Relaxed structures from a DFT study of the Cu adatom on Al/Cu-terminated D513 Cu2Al3(10-10)

They can include metastable forms and reference structures, such as a clean host or a free molecule. Learned potentials proposed many of the starting structures, and made any amorphous part.

A slab (Al48Cu37), relaxed in r2SCAN with the first 30 atoms held:
85
Lattice="12.3051 0 0 0 9.9833 0 0 0 23" pbc="T T F"
Al 2.051 1.748 6.5
Al 6.153 1.748 6.5
Al 10.254 1.748 6.5
Cu 2.051 4.195 6.5
Cu 6.153 4.195 6.5
Cu 10.254 4.195 6.5
Al 2.051 6.74 6.5
Al 6.153 6.74 6.5
Al 10.254 6.74 6.5
Cu 2.051 9.186 6.5
Cu 6.153 9.186 6.5
Cu 10.254 9.186 6.5
Cu 0 0.797 7.684
Cu 4.102 0.797 7.684
Cu 8.203 0.797 7.684
Al 0 3.243 7.684
Al 4.102 3.243 7.684
Al 8.203 3.243 7.684
Cu 0 5.789 7.684
Cu 4.102 5.789 7.684
Cu 8.203 5.789 7.684
Al 0 8.235 7.684
Al 4.102 8.235 7.684
Al 8.203 8.235 7.684
Al 2.051 0 8.868
Al 6.153 0 8.868
Al 10.254 0 8.868
Al 2.051 4.992 8.868
Al 6.153 4.992 8.868
Al 10.254 4.992 8.868
Al 4.132 1.775 10.034
Al 8.203 1.775 10.045
Al 12.275 1.775 10.034
Al 4.103 6.771 10.049
Al 12.304 6.771 10.049
Cu 4.117 4.245 10.116
Cu 8.203 4.245 10.136
Cu 12.289 4.245 10.115
Al 8.203 6.768 10.056
Cu 4.104 9.237 10.133
Cu 8.203 9.232 10.136
Cu 12.303 9.237 10.133
Cu 2.051 0.763 11.182
Al 2.051 3.26 11.236
Cu 6.156 0.765 11.259
Cu 10.25 0.765 11.259
Cu 2.051 5.771 11.265
Cu 6.145 5.755 11.271
Cu 10.262 5.755 11.271
Al 6.175 3.229 11.388
Al 10.232 3.228 11.388
Al 2.051 8.233 11.377
Al 6.146 8.226 11.391
Al 10.261 8.226 11.391
Al 4.105 0.043 12.502
Al 8.203 0.017 12.494
Al 12.302 0.043 12.502
Al 0.003 4.948 12.491
Al 4.099 4.949 12.491
Al 8.203 5.011 12.502
Al 2.051 1.772 13.448
Cu 2.051 4.269 13.728
Al 6.103 1.75 13.796
Al 10.304 1.75 13.795
Cu 6.137 4.259 13.803
Cu 10.27 4.259 13.803
Al 2.051 6.748 13.753
Al 6.154 6.744 13.781
Al 10.253 6.743 13.781
Cu 2.051 9.255 13.762
Cu 6.154 9.26 13.778
Cu 10.253 9.26 13.778
Cu 8.204 0.73 14.731
Cu 0.008 5.724 14.717
Cu 4.094 5.724 14.718
Cu 8.203 5.715 14.746
Cu 0.104 0.745 14.777
Cu 3.998 0.745 14.777
Al 8.204 3.208 14.787
Al 0.004 8.227 14.806
Al 4.098 8.227 14.807
Al 8.204 8.212 14.819
Al 0.033 3.217 14.918
Al 4.068 3.217 14.918
Cu 2.051 2.034 15.777

A slab (Al48Cu37), relaxed in r2SCAN with the first 30 atoms held:
85
Lattice="12.3051 0 0 0 9.9833 0 0 0 23" pbc="T T F"
Al 2.051 1.748 6.5
Al 6.153 1.748 6.5
Al 10.254 1.748 6.5
Cu 2.051 4.195 6.5
Cu 6.153 4.195 6.5
Cu 10.254 4.195 6.5
Al 2.051 6.74 6.5
Al 6.153 6.74 6.5
Al 10.254 6.74 6.5
Cu 2.051 9.186 6.5
Cu 6.153 9.186 6.5
Cu 10.254 9.186 6.5
Cu 0 0.797 7.684
Cu 4.102 0.797 7.684
Cu 8.203 0.797 7.684
Al 0 3.243 7.684
Al 4.102 3.243 7.684
Al 8.203 3.243 7.684
Cu 0 5.789 7.684
Cu 4.102 5.789 7.684
Cu 8.203 5.789 7.684
Al 0 8.235 7.684
Al 4.102 8.235 7.684
Al 8.203 8.235 7.684
Al 2.051 0 8.868
Al 6.153 0 8.868
Al 10.254 0 8.868
Al 2.051 4.992 8.868
Al 6.153 4.992 8.868
Al 10.254 4.992 8.868
Al 0.002 1.772 10.047
Al 4.099 1.772 10.047
Al 8.203 1.784 10.04
Al 4.133 6.759 10.044
Al 12.274 6.759 10.044
Cu 0 4.235 10.118
Cu 4.102 4.235 10.118
Cu 8.203 4.251 10.134
Al 8.203 6.777 10.054
Cu 4.119 9.233 10.114
Cu 8.203 9.242 10.134
Cu 12.288 9.233 10.114
Cu 6.171 0.776 11.242
Cu 10.236 0.776 11.242
Cu 2.051 5.73 11.236
Al 2.051 8.194 11.214
Cu 2.051 0.752 11.263
Cu 6.149 5.768 11.273
Cu 10.258 5.768 11.273
Al 2.051 3.211 11.379
Al 6.157 3.239 11.375
Al 10.249 3.239 11.375
Al 6.164 8.233 11.397
Al 10.243 8.233 11.397
Al 4.149 0.043 12.492
Al 8.204 0.02 12.502
Al 12.257 0.043 12.492
Al 0 4.984 12.483
Al 4.101 4.984 12.483
Al 8.203 5.022 12.498
Cu 2.051 9.201 13.426
Al 2.051 6.758 13.673
Al 2.051 1.713 13.815
Al 6.164 1.766 13.759
Al 10.243 1.766 13.759
Cu 2.051 4.256 13.757
Cu 6.146 4.286 13.778
Cu 10.261 4.286 13.778
Al 6.117 6.77 13.821
Al 10.29 6.77 13.821
Cu 6.146 9.265 13.797
Cu 10.261 9.265 13.797
Cu 8.204 0.743 14.744
Cu 0.047 5.741 14.728
Cu 4.054 5.74 14.728
Cu 8.203 5.734 14.736
Cu 4.142 0.743 14.794
Cu 12.264 0.743 14.794
Al 0.005 3.219 14.8
Al 4.097 3.218 14.8
Al 8.203 3.239 14.827
Al 8.203 8.223 14.807
Al 0.078 8.266 14.913
Al 4.024 8.266 14.913
Cu 2.05 9.769 15.719

A slab (Al48Cu37), relaxed in r2SCAN with the first 30 atoms held:
85
Lattice="12.3051 0 0 0 9.9833 0 0 0 23" pbc="T T F"
Al 2.051 1.748 6.5
Al 6.153 1.748 6.5
Al 10.254 1.748 6.5
Cu 2.051 4.195 6.5
Cu 6.153 4.195 6.5
Cu 10.254 4.195 6.5
Al 2.051 6.74 6.5
Al 6.153 6.74 6.5
Al 10.254 6.74 6.5
Cu 2.051 9.186 6.5
Cu 6.153 9.186 6.5
Cu 10.254 9.186 6.5
Cu 0 0.797 7.684
Cu 4.102 0.797 7.684
Cu 8.203 0.797 7.684
Al 0 3.243 7.684
Al 4.102 3.243 7.684
Al 8.203 3.243 7.684
Cu 0 5.789 7.684
Cu 4.102 5.789 7.684
Cu 8.203 5.789 7.684
Al 0 8.235 7.684
Al 4.102 8.235 7.684
Al 8.203 8.235 7.684
Al 2.051 0 8.868
Al 6.153 0 8.868
Al 10.254 0 8.868
Al 2.051 4.992 8.868
Al 6.153 4.992 8.868
Al 10.254 4.992 8.868
Al 0.004 1.777 10.03
Al 4.098 1.777 10.031
Al 4.129 6.764 10.046
Al 12.278 6.764 10.046
Al 8.203 1.783 10.051
Cu 0.004 4.235 10.105
Cu 4.098 4.235 10.105
Cu 8.203 4.25 10.144
Al 8.203 6.783 10.059
Cu 4.121 9.242 10.127
Cu 8.203 9.245 10.135
Cu 12.286 9.242 10.127
Cu 2.05 0.723 11.184
Cu 2.051 5.722 11.245
Al 2.051 8.197 11.245
Cu 6.154 0.772 11.259
Cu 10.252 0.772 11.259
Cu 6.165 5.772 11.267
Cu 10.242 5.771 11.267
Al 2.051 3.18 11.437
Al 6.146 3.236 11.387
Al 10.261 3.236 11.387
Al 6.149 8.238 11.401
Al 10.257 8.238 11.4
Al 8.203 0.028 12.502
Al 0.009 0.166 12.515
Al 4.092 0.168 12.516
Al 4.123 5.018 12.45
Al 8.204 4.993 12.516
Al 12.284 5.018 12.45
Cu 2.05 9.218 13.461
Cu 2.053 1.751 13.559
Cu 2.051 4.354 13.695
Al 2.051 6.795 13.708
Al 6.187 1.77 13.784
Al 10.22 1.77 13.784
Cu 6.122 4.27 13.799
Cu 10.286 4.27 13.799
Al 6.144 6.76 13.812
Al 10.262 6.759 13.811
Cu 6.143 9.272 13.771
Cu 10.264 9.271 13.77
Al 0.15 3.121 14.596
Al 3.953 3.123 14.598
Cu 0.036 5.726 14.706
Cu 4.066 5.727 14.706
Cu 4.185 0.707 14.849
Cu 8.204 0.738 14.759
Cu 12.223 0.707 14.848
Cu 8.203 5.731 14.753
Al 8.203 8.227 14.811
Al 0.058 8.265 14.807
Al 4.043 8.266 14.807
Al 8.204 3.248 14.869
Al 2.051 0.257 15.793

A slab (Al48Cu37), relaxed in r2SCAN with the first 30 atoms held:
85
Lattice="12.3051 0 0 0 9.9833 0 0 0 23" pbc="T T F"
Al 2.051 1.748 6.5
Al 6.153 1.748 6.5
Al 10.254 1.748 6.5
Cu 2.051 4.195 6.5
Cu 6.153 4.195 6.5
Cu 10.254 4.195 6.5
Al 2.051 6.74 6.5
Al 6.153 6.74 6.5
Al 10.254 6.74 6.5
Cu 2.051 9.186 6.5
Cu 6.153 9.186 6.5
Cu 10.254 9.186 6.5
Cu 0 0.797 7.684
Cu 4.102 0.797 7.684
Cu 8.203 0.797 7.684
Al 0 3.243 7.684
Al 4.102 3.243 7.684
Al 8.203 3.243 7.684
Cu 0 5.789 7.684
Cu 4.102 5.789 7.684
Cu 8.203 5.789 7.684
Al 0 8.235 7.684
Al 4.102 8.235 7.684
Al 8.203 8.235 7.684
Al 2.051 0 8.868
Al 6.153 0 8.868
Al 10.254 0 8.868
Al 2.051 4.992 8.868
Al 6.153 4.992 8.868
Al 10.254 4.992 8.868
Al 4.109 1.768 10.042
Al 8.195 1.781 10.044
Al 12.296 1.772 10.05
Al 4.126 6.758 10.044
Cu 4.111 4.229 10.097
Cu 8.196 4.248 10.127
Cu 12.301 4.234 10.106
Al 8.21 6.777 10.052
Al 12.273 6.76 10.051
Cu 4.124 9.231 10.093
Cu 8.204 9.243 10.135
Cu 12.286 9.233 10.107
Cu 2.039 0.751 11.249
Al 2.058 8.2 11.222
Cu 6.165 0.776 11.26
Cu 10.242 0.767 11.255
Al 2.07 3.212 11.337
Cu 2.038 5.728 11.251
Cu 6.155 5.773 11.266
Cu 10.259 5.761 11.279
Al 6.157 3.236 11.394
Al 10.22 3.228 11.38
Al 6.167 8.234 11.387
Al 10.24 8.23 11.389
Al 4.134 0.041 12.479
Al 8.206 0.031 12.505
Al 12.264 0.033 12.498
Al 12.289 4.896 12.485
Al 4.119 4.994 12.451
Al 8.189 5.017 12.493
Cu 2.063 9.223 13.433
Cu 2.093 4.303 13.68
Cu 10.21 4.31 13.741
Al 2.056 6.777 13.693
Al 1.98 1.761 13.768
Al 6.153 1.765 13.8
Al 10.282 1.784 13.821
Cu 6.135 4.285 13.799
Al 6.137 6.772 13.808
Al 10.25 6.77 13.806
Cu 6.142 9.275 13.78
Cu 10.249 9.272 13.782
Cu -0.001 3.128 14.297
Cu 0.027 5.741 14.671
Cu 4.063 5.738 14.71
Cu 8.196 5.737 14.746
Cu 4.064 0.744 14.796
Cu 8.212 0.749 14.75
Cu 12.291 0.675 14.82
Al 4.057 3.224 14.763
Al 8.212 3.244 14.823
Al 0.059 8.239 14.818
Al 8.196 8.235 14.814
Al 4.038 8.261 14.82
Al 2.031 9.905 15.92

A slab (Al48Cu37), relaxed in r2SCAN with the first 30 atoms held:
85
Lattice="12.3051 0 0 0 9.9833 0 0 0 23" pbc="T T F"
Al 2.051 1.748 6.5
Al 6.153 1.748 6.5
Al 10.254 1.748 6.5
Cu 2.051 4.195 6.5
Cu 6.153 4.195 6.5
Cu 10.254 4.195 6.5
Al 2.051 6.74 6.5
Al 6.153 6.74 6.5
Al 10.254 6.74 6.5
Cu 2.051 9.186 6.5
Cu 6.153 9.186 6.5
Cu 10.254 9.186 6.5
Cu 0 0.797 7.684
Cu 4.102 0.797 7.684
Cu 8.203 0.797 7.684
Al 0 3.243 7.684
Al 4.102 3.243 7.684
Al 8.203 3.243 7.684
Cu 0 5.789 7.684
Cu 4.102 5.789 7.684
Cu 8.203 5.789 7.684
Al 0 8.235 7.684
Al 4.102 8.235 7.684
Al 8.203 8.235 7.684
Al 2.051 0 8.868
Al 6.153 0 8.868
Al 10.254 0 8.868
Al 2.051 4.992 8.868
Al 6.153 4.992 8.868
Al 10.254 4.992 8.868
Al 4.127 1.774 10.036
Al 12.281 1.774 10.036
Al 4.107 6.768 10.037
Al 12.3 6.768 10.037
Al 8.204 1.782 10.061
Cu 4.116 4.242 10.101
Cu 8.204 4.246 10.141
Cu 12.29 4.242 10.101
Al 8.204 6.777 10.051
Cu 4.11 9.235 10.123
Cu 8.204 9.243 10.143
Cu 12.298 9.235 10.123
Cu 2.051 0.73 11.203
Cu 2.051 5.746 11.214
Cu 6.178 5.764 11.245
Cu 10.229 5.764 11.245
Cu 6.139 0.766 11.285
Cu 10.268 0.766 11.285
Al 2.051 3.186 11.304
Al 2.051 8.216 11.337
Al 6.153 3.233 11.41
Al 10.254 3.232 11.409
Al 6.145 8.224 11.399
Al 10.262 8.224 11.399
Al 8.204 0.017 12.506
Al 0.036 0.09 12.492
Al 4.066 0.089 12.492
Al 8.204 4.989 12.511
Al 4.15 5.066 12.463
Al 12.258 5.066 12.463
Cu 2.051 4.316 13.433
Cu 2.051 1.796 13.548
Al 2.051 6.752 13.67
Cu 2.051 9.256 13.733
Cu 6.128 4.253 13.796
Cu 10.279 4.253 13.796
Al 6.159 6.733 13.793
Al 10.248 6.733 13.793
Cu 6.136 9.257 13.778
Cu 10.271 9.257 13.778
Al 6.117 1.753 13.85
Al 10.29 1.753 13.85
Cu 0.083 0.704 14.749
Cu 4.02 0.704 14.748
Al 0.195 3.196 14.667
Al 3.907 3.196 14.667
Cu 8.204 0.724 14.751
Al 8.204 3.22 14.816
Cu 0.02 5.698 14.79
Cu 4.082 5.698 14.79
Cu 8.204 5.714 14.754
Al 0.031 8.183 14.75
Al 4.071 8.183 14.751
Al 8.204 8.215 14.826
Al 2.051 4.989 15.928
